Relaxed structures: P-43m Cu3NbS4(110) on Fm-3m NaCl(110)

1 cell of Cu3NbS4(110) on 2 of NaCl(110), with [001] along [001]; the film is strained by +1.9% and +1.9% in the plane and −1.1% along its normal. The learned potential PET-MAD placed the film on the substrate, for up to three pairs of terminations. DFT then relaxed up to 6 Å on each side of the interface, with the rest of the substrate held and the rest of the film rigid, and the same atoms of each slab alone.

The interface (20 Cl, 15 Cu, 20 Na, 5 Nb and 20 S atoms), relaxed in r2SCAN+rVV10:
80
Lattice="0 5.5514 0 -7.8509 0 0 0 0 51.84" pbc="T T F"
Cl -5.883 0 6.579
Cl -1.958 0 6.579
Na -5.893 2.779 6.779
Na -1.967 2.779 6.779
Na -7.845 0.002 8.498
Na -3.919 0.002 8.498
Cl -3.927 2.776 8.592
Cl -0.001 2.776 8.592
Cl -5.887 0 10.518
Cl -1.962 0 10.518
Na -5.892 2.776 10.566
Na -1.966 2.776 10.566
Na -3.926 0 12.501
Na 0 0 12.501
Cl -3.926 2.776 12.501
Cl 0 2.776 12.501
Cl -5.888 0 14.463
Cl -1.963 0 14.463
Na -5.888 2.776 14.463
Na -1.963 2.776 14.463
Na -3.926 0 16.426
Na 0 0 16.426
Cl -3.926 2.776 16.426
Cl 0 2.776 16.426
Cl -5.888 0 18.389
Cl -1.963 0 18.389
Na -5.888 2.776 18.389
Na -1.963 2.776 18.389
Cl -7.846 2.782 20.313
Na -3.933 5.54 20.349
Na -0.019 0.008 20.362
Cl -3.919 2.765 20.382
Na -1.882 2.771 22.323
Cl -5.891 5.543 22.294
Na -5.916 2.774 22.354
Cl -2.034 5.546 22.361
Cl -7.841 2.664 24.182
Na -0.037 5.459 24.234
Na -4.061 0.119 24.265
Cl -3.804 2.849 24.327
Cu -4.688 3.383 26.273
S -6.146 5.129 26.34
Nb -6.499 3.68 28.146
S -4.601 2.31 28.235
S -0.464 2.296 28.19
Cu -6.441 0.907 28.281
Cu -0.598 3.624 30.072
Cu -4.568 3.69 30.103
S -6.512 4.975 30.072
S -2.572 4.979 30.103
Cu -2.576 0.853 31.982
S -4.453 2.281 31.98
S -0.689 2.289 31.977
Nb -2.571 3.627 31.977
Cu -0.606 3.645 33.884
Cu -4.53 3.651 33.882
S -6.492 4.971 33.911
S -2.568 4.97 33.857
Cu -6.501 0.853 35.792
S -4.615 2.289 35.787
S -0.527 2.281 35.791
Nb -6.496 3.627 35.788
Cu -4.532 3.645 37.694
Cu -0.605 3.651 37.692
S -6.493 4.97 37.667
S -2.567 4.971 37.721
Cu -2.576 0.853 39.602
S -4.453 2.281 39.601
S -0.689 2.289 39.597
Nb -2.571 3.627 39.598
Cu -0.612 3.596 41.528
Cu -4.58 3.701 41.461
S -2.578 4.973 41.474
S -6.54 4.951 41.552
S -4.551 2.295 43.3
Cu -6.422 0.866 43.361
S -0.453 2.252 43.407
Nb -6.499 3.641 43.463
Cu -4.357 3.889 44.831
S -6.149 5.098 45.267

The strained slab of P-43m Cu3NbS4(110) alone (15 Cu, 5 Nb and 20 S atoms), relaxed in r2SCAN+rVV10:
40
Lattice="0 5.5514 0 -7.8509 0 0 0 0 32" pbc="T T F"
S -6.164 5.093 6.528
Cu -4.395 3.842 6.909
Nb -6.506 3.643 8.338
Cu -6.415 0.866 8.436
S -0.46 2.24 8.377
S -4.551 2.3 8.486
Cu -0.611 3.586 10.257
Cu -4.593 3.686 10.326
S -6.539 4.952 10.258
S -2.579 4.967 10.315
Cu -2.58 0.844 12.194
S -4.457 2.272 12.192
S -0.694 2.28 12.189
Nb -2.575 3.618 12.189
Cu -4.535 3.642 14.094
Cu -0.611 3.636 14.096
S -6.497 4.962 14.123
S -2.572 4.961 14.069
Cu -6.506 0.844 16.004
S -4.619 2.28 15.999
S -0.532 2.272 16.002
Nb -6.5 3.618 15.999
Cu -4.536 3.636 17.906
Cu -0.609 3.642 17.904
S -6.498 4.961 17.879
S -2.571 4.962 17.933
Cu -2.58 0.844 19.814
S -4.457 2.272 19.813
S -0.694 2.28 19.809
Nb -2.575 3.618 19.81
Cu -0.616 3.587 21.74
Cu -4.584 3.692 21.672
S -2.582 4.964 21.685
S -6.545 4.941 21.764
S -4.556 2.286 23.512
Cu -6.426 0.857 23.573
S -0.458 2.243 23.619
Nb -6.504 3.632 23.675
Cu -4.362 3.88 25.043
S -6.153 5.088 25.479
